Relaxed surfaces of Pt2Cu5 (C2/m)

Miller indices refer to the conventional cell with roughly a = 8.3 Å, b = 3.8 Å, c = 5.9 Å, beta = 98.1°. A slab's termination, or an adsorbate's site, needn't be the most stable one. Unless it was free, the lattice is the bulk crystal's, which may come from another functional.

A (31-1) slab (20 Cu and 8 Pt atoms), relaxed in RPBE:
28
Lattice="7.0127 0 0 3.4317 6.1718 0 0 0 20.8605" pbc="T T F"
Cu 7.485 2.692 7.143
Cu 2.515 0.894 7.155
Pt 4.994 1.715 7.208
Cu 2.95 3.514 7.207
Pt 5.494 4.422 7.17
Cu 7.958 5.295 7.162
Cu 10.43 6.155 7.181
Pt 0.993 1.286 9.278
Cu 8.432 3.903 9.296
Cu 6.444 5.669 9.305
Cu 5.456 0.322 9.378
Cu 3.483 2.098 9.369
Cu 5.95 2.985 9.354
Pt 3.893 4.722 9.402
Cu 3.934 0.716 11.491
Cu 1.961 2.492 11.482
Pt 6.955 4.264 11.459
Cu 4.898 6 11.506
Pt 6.424 1.528 11.582
Cu 4.405 3.317 11.555
Cu 9.429 5.083 11.564
Cu 6.944 0.122 13.717
Pt 2.422 1.099 13.652
Cu 4.902 1.92 13.706
Cu 7.431 2.831 13.679
Cu 2.89 3.691 13.698
Pt 5.354 4.564 13.691
Cu 7.899 5.472 13.653

A (31-1) slab with H added as an adsorbate (20 Cu, 1 H and 8 Pt atoms), relaxed in RPBE with the first 14 atoms held:
29
Lattice="7.0127 0 0 3.4317 6.1718 0 0 0 20.8605" pbc="T T F"
Cu 2.515 0.894 5.905
Cu 7.485 2.692 5.893
Pt 5.494 4.422 5.92
Cu 7.958 5.295 5.912
Cu 10.43 6.155 5.931
Pt 4.994 1.715 5.958
Cu 2.95 3.514 5.957
Pt 0.993 1.286 8.028
Cu 8.432 3.903 8.046
Cu 5.456 0.322 8.128
Cu 3.483 2.098 8.119
Cu 5.95 2.985 8.104
Cu 6.444 5.669 8.055
Pt 3.893 4.722 8.152
Cu 3.936 0.719 10.229
Cu 1.955 2.514 10.227
Pt 6.934 4.265 10.228
Cu 4.894 6.003 10.247
Pt 6.426 1.531 10.339
Cu 4.396 3.318 10.303
Cu 9.415 5.088 10.305
Pt 2.422 1.126 12.372
Cu 7.428 2.85 12.429
Cu 7.873 5.498 12.383
Cu 6.926 0.144 12.483
Cu 4.906 1.917 12.45
Cu 2.867 3.697 12.472
Pt 5.344 4.574 12.48
H 4.046 4.847 13.52

A (31-1) slab with H added as an adsorbate (20 Cu, 1 H and 8 Pt atoms), relaxed in RPBE with the first 14 atoms held:
29
Lattice="7.0127 0 0 3.4317 6.1718 0 0 0 20.8605" pbc="T T F"
Cu 2.515 0.894 5.905
Cu 7.485 2.692 5.893
Pt 5.494 4.422 5.92
Cu 7.958 5.295 5.912
Cu 10.43 6.155 5.931
Pt 4.994 1.715 5.958
Cu 2.95 3.514 5.957
Pt 0.993 1.286 8.028
Cu 8.432 3.903 8.046
Cu 5.456 0.322 8.128
Cu 3.483 2.098 8.119
Cu 5.95 2.985 8.104
Cu 6.444 5.669 8.055
Pt 3.893 4.722 8.152
Cu 3.936 0.717 10.236
Cu 1.948 2.509 10.237
Pt 6.918 4.273 10.221
Pt 6.421 1.542 10.332
Cu 4.394 3.321 10.302
Cu 9.413 5.088 10.311
Cu 4.884 5.999 10.254
Pt 2.42 1.105 12.379
Cu 7.43 2.84 12.435
Cu 2.884 3.696 12.448
Cu 7.891 5.487 12.394
Cu 6.939 0.128 12.46
Cu 4.904 1.921 12.455
Pt 5.356 4.561 12.529
H 4.897 4.501 14.039

A (31-1) slab with H added as an adsorbate (20 Cu, 1 H and 8 Pt atoms), relaxed in RPBE with the first 14 atoms held:
29
Lattice="7.0127 0 0 3.4317 6.1718 0 0 0 20.8605" pbc="T T F"
Cu 2.515 0.894 5.905
Cu 7.485 2.692 5.893
Pt 5.494 4.422 5.92
Cu 7.958 5.295 5.912
Cu 10.43 6.155 5.931
Pt 4.994 1.715 5.958
Cu 2.95 3.514 5.957
Pt 0.993 1.286 8.028
Cu 8.432 3.903 8.046
Cu 5.456 0.322 8.128
Cu 3.483 2.098 8.119
Cu 5.95 2.985 8.104
Cu 6.444 5.669 8.055
Pt 3.893 4.722 8.152
Cu 3.931 0.726 10.238
Cu 1.955 2.509 10.23
Pt 6.943 4.27 10.204
Pt 6.423 1.546 10.33
Cu 4.396 3.322 10.308
Cu 9.423 5.1 10.309
Cu 4.901 6.014 10.267
Pt 2.426 1.145 12.446
Cu 4.903 1.947 12.446
Cu 7.423 2.859 12.425
Cu 2.877 3.711 12.433
Cu 7.902 5.495 12.382
Cu 6.919 0.139 12.459
Pt 5.352 4.569 12.492
H 5.256 6.001 13.505

A (31-1) slab with CO added as an adsorbate (1 C, 20 Cu, 1 O and 8 Pt atoms), relaxed in RPBE with the first 14 atoms held:
30
Lattice="7.0127 0 0 3.4317 6.1718 0 0 0 20.8605" pbc="T T F"
Cu 2.515 0.894 5.905
Cu 7.485 2.692 5.893
Pt 5.494 4.422 5.92
Cu 7.958 5.295 5.912
Cu 10.43 6.155 5.931
Pt 4.994 1.715 5.958
Cu 2.95 3.514 5.957
Pt 0.993 1.286 8.028
Cu 8.432 3.903 8.046
Cu 5.456 0.322 8.128
Cu 3.483 2.098 8.119
Cu 5.95 2.985 8.104
Cu 6.444 5.669 8.055
Pt 3.893 4.722 8.152
Cu 3.949 0.724 10.214
Cu 1.953 2.528 10.213
Pt 6.434 1.559 10.314
Cu 4.403 3.342 10.319
Pt 6.884 4.291 10.272
Cu 9.411 5.098 10.289
Cu 4.881 5.99 10.279
Pt 2.487 1.138 12.347
Cu 6.988 0.149 12.427
Cu 4.96 1.915 12.44
Cu 7.499 2.815 12.419
Cu 2.909 3.722 12.403
Cu 7.968 5.514 12.379
Pt 5.459 4.556 12.677
C 5.223 4.511 14.527
O 5.126 4.496 15.681

A (31-1) slab with CO added as an adsorbate (1 C, 20 Cu, 1 O and 8 Pt atoms), relaxed in RPBE with the first 14 atoms held:
30
Lattice="7.0127 0 0 3.4317 6.1718 0 0 0 20.8605" pbc="T T F"
Cu 2.515 0.894 5.905
Cu 7.485 2.692 5.893
Pt 5.494 4.422 5.92
Cu 7.958 5.295 5.912
Cu 10.43 6.155 5.931
Pt 4.994 1.715 5.958
Cu 2.95 3.514 5.957
Pt 0.993 1.286 8.028
Cu 8.432 3.903 8.046
Cu 5.456 0.322 8.128
Cu 3.483 2.098 8.119
Cu 5.95 2.985 8.104
Cu 6.444 5.669 8.055
Pt 3.893 4.722 8.152
Cu 3.927 0.725 10.246
Cu 1.961 2.49 10.247
Pt 6.927 4.27 10.213
Pt 6.43 1.549 10.323
Cu 4.403 3.329 10.314
Cu 9.426 5.09 10.294
Cu 4.905 6.014 10.265
Cu 6.919 0.129 12.425
Cu 4.93 1.964 12.442
Cu 7.453 2.849 12.417
Cu 2.908 3.693 12.421
Cu 7.954 5.482 12.359
Pt 2.451 1.127 12.541
Pt 5.395 4.582 12.579
C 5.519 5.971 14.055
O 5.472 5.996 15.235
